Relaxed crystal structures

KIrCl2F4 (P42/mcm), relaxed in r2SCAN:
{"group": "P4_2/mcm", "cell": {"a": 5.563, "c": 10.685}, "sites": [["K", "2b", 0, 0, 0.25], ["Ir", "2c", 0.5, 0.5, 0], ["Cl", "4i", 0.2106, 0.2106, 0], ["F", "8o", 0.3277, 0.3277, 0.376]]}

K2IrBr6 (P4/mnc), relaxed in r2SCAN:
{"group": "P4/mnc", "cell": {"a": 6.967, "c": 11.322}, "sites": [["K", "4d", 0, 0.5, 0.25], ["Ir", "2a", 0, 0, 0], ["Br", "4e", 0, 0, 0.2223], ["Br", "8h", 0.1933, 0.2976, 0]]}

KIrF6 (P42/m), relaxed in r2SCAN:
{"group": "P4_2/m", "cell": {"a": 5.212, "c": 9.482}, "sites": [["K", "2e", 0, 0, 0.25], ["Ir", "2b", 0.5, 0.5, 0], ["F", "4j", 0.2837, 0.2034, 0], ["F", "8k", 0.7146, 0.3525, 0.1368]]}

KIrF5 (C2/c), relaxed in r2SCAN:
{"group": "C2/c", "cell": {"a": 7.574, "b": 7.656, "c": 7.387, "beta": 85.81}, "sites": [["K", "4e", 0, 0.5291, 0.25], ["Ir", "4a", 0, 0, 0], ["F", "4e", 0, 0.8974, 0.25], ["F", "8f", 0.9317, 0.2322, 0.0718], ["F", "8f", 0.2454, 0.0584, 0.0112]]}

KIrCl2F4 (C2/c), relaxed in r2SCAN:
{"group": "I2/a", "cell": {"a": 10.76, "b": 9.59, "c": 6.109, "beta": 95.18}, "sites": [["K", "4e", 0.25, 0.6081, 0], ["Ir", "4a", 0, 0, 0], ["Cl", "8f", 0.1274, 0.1546, 0.1921], ["F", "8f", 0.1101, 0.8511, 0.1069], ["F", "8f", 0.908, 0.9836, 0.2458]]}

KIrBr2F4 (C2/c), relaxed in r2SCAN:
{"group": "I2/a", "cell": {"a": 10.756, "b": 10.364, "c": 6.053, "beta": 92.79}, "sites": [["K", "4e", 0.25, 0.6146, 0], ["Ir", "4a", 0, 0, 0], ["Br", "8f", 0.1216, 0.1594, 0.2077], ["F", "8f", 0.1119, 0.8663, 0.1107], ["F", "8f", 0.8999, 0.9802, 0.2468]]}

KIrCl2F4 (C2/c), relaxed in r2SCAN:
{"group": "C2/c", "cell": {"a": 9.902, "b": 6.161, "c": 11.942, "beta": 58.58}, "sites": [["K", "4e", 0, 0.5208, 0.25], ["Ir", "4a", 0, 0, 0], ["Cl", "8f", 0.1501, 0.0384, 0.0925], ["F", "8f", -0.0451, 0.7111, 0.064], ["F", "8f", 0.1829, 0.9081, 0.8414]]}

KIrCl4F2 (C2/c), relaxed in r2SCAN:
{"group": "C2/c", "cell": {"a": 8.234, "b": 10.928, "c": 9.158, "beta": 85.49}, "sites": [["K", "4e", 0, 0.0199, 0.25], ["Ir", "4c", 0.25, 0.25, 0], ["Cl", "8f", 0.5202, 0.2727, 0.0422], ["Cl", "8f", 0.2084, 0.455, 0.0471], ["F", "8f", 0.1993, 0.2129, 0.1997]]}

KPdIrF7 (C2/c), relaxed in r2SCAN:
{"group": "I2/a", "cell": {"a": 10.752, "b": 7.902, "c": 7.772, "beta": 89.38}, "sites": [["K", "4c", 0.25, 0.75, 0.25], ["Pd", "4d", 0.25, 0.25, 0.25], ["Ir", "4b", 0, 0.5, 0], ["F", "4e", 0.25, 0.1478, 0], ["F", "8f", 0.4294, 0.7233, 0.0067], ["F", "8f", 0.3938, 0.4442, 0.1941], ["F", "8f", 0.3683, 0.4588, 0.8286]]}

KFeIrF7 (Imma), relaxed in r2SCAN:
{"group": "Imma", "cell": {"a": 7.451, "b": 10.392, "c": 7.778}, "sites": [["K", "4c", 0.25, 0.25, 0.25], ["Fe", "4d", 0.25, 0.25, 0.75], ["Ir", "4a", 0, 0, 0], ["F", "4e", 0, 0.25, 0.6783], ["F", "8h", 0, 0.0798, 0.2305], ["F", "16j", 0.1941, 0.1214, 0.9276]]}

KAgIrF7 (C2/c), relaxed in r2SCAN:
{"group": "I2/a", "cell": {"a": 10.547, "b": 8.346, "c": 7.774, "beta": 91.04}, "sites": [["K", "4c", 0.25, 0.75, 0.25], ["Ag", "4d", 0.25, 0.25, 0.25], ["Ir", "4b", 0, 0.5, 0], ["F", "4e", 0.25, 0.1628, 0], ["F", "8f", 0.4418, 0.7172, 0.0094], ["F", "8f", 0.4095, 0.4634, 0.208], ["F", "8f", 0.3486, 0.468, 0.8543]]}
